Relaxed structures: F-43m TiPtGe(110) on Fm-3m ZrO2(110)

2 cells of TiPtGe(110) on 3 of ZrO2(110), with [001] along [1-1-2]; the film is strained by +4.8% and +4.8% in the plane and −4.2% along its normal. The learned potential PET-MAD placed the film on the substrate, for up to three pairs of terminations. DFT then relaxed up to 6 Å on each side of the interface, with the rest of the substrate held and the rest of the film rigid, and the same atoms of each slab alone.

The interface (22 Ge, 66 O, 22 Pt, 22 Ti and 33 Zr atoms), relaxed in r2SCAN+rVV10:
165
Lattice="3.5926 5.0807 0 -7.1852 5.0807 0 0 0 53.76" pbc="T T F"
O -5.389 3.863 6.647
O -1.797 3.863 6.647
O 1.796 3.863 6.647
O -5.389 6.308 6.648
O -1.796 6.308 6.648
O 1.797 6.308 6.648
Zr -3.592 5.079 6.911
Zr 0.001 5.079 6.911
Zr -3.592 10.16 6.911
Zr -1.795 2.539 8.302
Zr -5.387 7.62 8.302
Zr -1.795 7.62 8.302
O 0.001 1.272 8.484
O -3.591 3.796 8.483
O 0.002 3.796 8.483
O -3.592 6.353 8.484
O 0.001 6.353 8.484
O -3.591 8.877 8.483
O -1.796 1.271 10.278
O -5.389 3.819 10.278
O -1.796 3.819 10.278
O 1.797 3.819 10.278
O -5.388 6.352 10.278
O -1.796 6.352 10.278
Zr 0 0 10.351
Zr -3.593 5.081 10.351
Zr 0 5.081 10.351
O 0 1.27 12.066
Zr -1.796 2.54 12.066
Zr 1.796 2.54 12.066
O -3.593 3.81 12.066
O 0 3.81 12.066
O -3.593 6.351 12.066
O 0 6.351 12.066
Zr -1.796 7.621 12.066
O -3.593 8.891 12.066
Zr 0 0 13.863
O -1.796 1.27 13.863
O -5.389 3.811 13.863
O -1.796 3.811 13.863
O 1.796 3.81 13.863
Zr -3.593 5.081 13.863
Zr 0 5.081 13.863
O -5.389 6.351 13.863
O -1.796 6.351 13.863
O 0 1.27 15.659
Zr -1.796 2.54 15.659
Zr 1.796 2.54 15.659
O -3.593 3.81 15.659
O 0 3.81 15.659
O -3.593 6.351 15.659
O 0 6.351 15.659
Zr -1.796 7.621 15.659
O -3.593 8.891 15.659
Zr 0 0 17.455
O -1.796 1.27 17.455
O -5.389 3.811 17.455
O -1.796 3.811 17.455
O 1.796 3.81 17.455
Zr -3.593 5.081 17.455
Zr 0 5.081 17.455
O -5.389 6.351 17.455
O -1.796 6.351 17.455
O 0 1.27 19.252
Zr -1.796 2.54 19.252
Zr 1.796 2.54 19.252
O -3.593 3.81 19.252
O 0 3.81 19.252
O -3.593 6.351 19.252
O 0 6.351 19.252
Zr -1.796 7.621 19.252
O -3.593 8.891 19.252
O -1.831 3.89 20.973
Zr -7.109 5.067 21.045
Zr -0.106 5.068 21.024
O -5.415 6.419 20.975
O -1.649 1.33 21.096
O -5.299 3.89 21.111
O 1.739 3.883 21.07
Zr -3.581 5.135 21.075
O -1.876 6.444 21.09
O 0.006 6.309 22.719
O -3.606 8.761 22.735
Zr -1.735 2.39 22.844
Zr 1.791 2.591 22.764
O -0.141 3.757 22.834
O 0.23 1.153 23.011
O -3.363 3.691 23.011
O -3.842 6.219 22.952
Zr -1.73 7.702 22.994
O -5.422 4.116 24.428
O 1.745 3.701 24.549
Zr 0.024 5.124 24.507
O -1.748 6.275 24.488
O 1.782 6.264 24.471
Zr 3.387 4.891 24.59
Zr -3.403 4.985 24.693
O -1.563 3.835 25.242
O -4.469 6.358 25.7
Ti -1.528 3.172 27.029
Ti -5.106 5.793 27.249
Pt -0.515 0.755 27.339
Pt -4.091 3.341 27.349
Ge 0.426 5.943 27.252
Ge -3.069 8.622 27.499
Ge 0.357 2.132 29.225
Pt -0.6 4.539 29.173
Ti 2.032 4.472 29.229
Ge -3.18 4.647 29.224
Ti -1.523 6.99 29.191
Pt -4.168 7.112 29.224
Pt -0.591 0.752 31.22
Ti -1.516 3.231 31.193
Pt -4.161 3.279 31.208
Ti -5.109 5.776 31.195
Ge 0.348 5.876 31.202
Ge -3.216 8.444 31.23
Ge 0.353 2.057 33.213
Ti 2.09 4.517 33.213
Ge -3.24 4.597 33.213
Pt -0.58 4.55 33.213
Pt -4.172 7.091 33.213
Ti -1.503 7.058 33.213
Pt -0.58 0.74 35.223
Ti -1.503 3.247 35.222
Pt -4.172 3.28 35.223
Ti -5.095 5.788 35.222
Ge 0.353 5.867 35.222
Ge -3.24 8.408 35.222
Ge 0.353 2.057 37.232
Ti 2.09 4.517 37.232
Ge -3.24 4.597 37.232
Pt -0.58 4.55 37.233
Pt -4.172 7.091 37.233
Ti -1.503 7.058 37.232
Pt -0.58 0.74 39.242
Ti -1.503 3.247 39.242
Pt -4.172 3.28 39.242
Ti -5.095 5.788 39.242
Ge 0.353 5.867 39.242
Ge -3.24 8.408 39.242
Ge 0.353 2.057 41.252
Ti 2.09 4.517 41.252
Ge -3.24 4.597 41.252
Pt -0.58 4.55 41.252
Pt -4.172 7.091 41.252
Ti -1.503 7.058 41.252
Ge 0.351 5.87 43.245
Ge -3.242 8.411 43.245
Pt -0.578 0.751 43.258
Pt -4.171 3.291 43.258
Ti -1.5 3.255 43.258
Ti -5.093 5.795 43.258
Ge 0.371 2.094 45.212
Ge -3.221 4.634 45.212
Pt -0.593 4.547 45.271
Ti 2.061 4.489 45.254
Ti -1.531 7.03 45.254
Pt -4.185 7.087 45.271
Pt -0.584 0.753 47.093
Ti -1.597 3.13 47.129
Pt -4.176 3.293 47.093
Ti -5.19 5.67 47.129
Ge 0.446 6.02 47.112
Ge -3.146 8.56 47.112

The strained slab of F-43m TiPtGe(110) alone (22 Ge, 22 Pt and 22 Ti atoms), relaxed in r2SCAN+rVV10:
66
Lattice="3.5926 5.0807 0 -7.1852 5.0807 0 0 0 33.6" pbc="T T F"
Ti -1.518 3.107 6.838
Ti -5.111 5.648 6.838
Pt -0.493 0.747 6.92
Pt -4.086 3.288 6.92
Ge 0.532 6.008 6.933
Ge -3.06 8.548 6.934
Pt -0.538 4.493 8.747
Pt -4.131 7.033 8.747
Ge 0.43 2.051 8.788
Ti 2.108 4.424 8.775
Ge -3.163 4.592 8.788
Ti -1.485 6.964 8.775
Pt -0.529 0.693 10.784
Pt -4.121 3.234 10.784
Ti -1.465 3.179 10.764
Ti -5.058 5.72 10.764
Ge 0.412 5.835 10.78
Ge -3.18 8.375 10.78
Ge 0.404 2.008 12.781
Ge -3.189 4.548 12.781
Pt -0.528 4.501 12.781
Ti 2.141 4.468 12.781
Pt -4.121 7.042 12.781
Ti -1.451 7.008 12.781
Pt -0.528 0.691 14.791
Pt -4.121 3.231 14.791
Ti -1.451 3.198 14.791
Ti -5.044 5.738 14.791
Ge 0.404 5.818 14.791
Ge -3.189 8.358 14.791
Ge 0.404 2.008 16.8
Ge -3.189 4.548 16.8
Pt -0.528 4.501 16.801
Ti 2.141 4.468 16.8
Pt -4.121 7.042 16.801
Ti -1.451 7.008 16.8
Pt -0.528 0.691 18.811
Pt -4.121 3.231 18.811
Ti -1.451 3.198 18.81
Ti -5.044 5.738 18.81
Ge 0.404 5.818 18.81
Ge -3.189 8.358 18.81
Ge 0.404 2.008 20.82
Ge -3.189 4.548 20.82
Pt -0.528 4.501 20.82
Ti 2.141 4.468 20.82
Pt -4.121 7.042 20.82
Ti -1.451 7.008 20.82
Pt -0.526 0.701 22.826
Pt -4.119 3.242 22.826
Ti -1.449 3.206 22.826
Ti -5.041 5.746 22.826
Ge 0.402 5.821 22.813
Ge -3.19 8.361 22.813
Ge 0.423 2.044 24.78
Ti 2.113 4.44 24.822
Pt -0.541 4.497 24.84
Ge -3.17 4.585 24.78
Pt -4.134 7.038 24.84
Ti -1.48 6.98 24.822
Pt -0.532 0.703 26.661
Ti -1.546 3.08 26.697
Pt -4.125 3.244 26.661
Ti -5.138 5.621 26.697
Ge 0.498 5.971 26.68
Ge -3.095 8.511 26.68
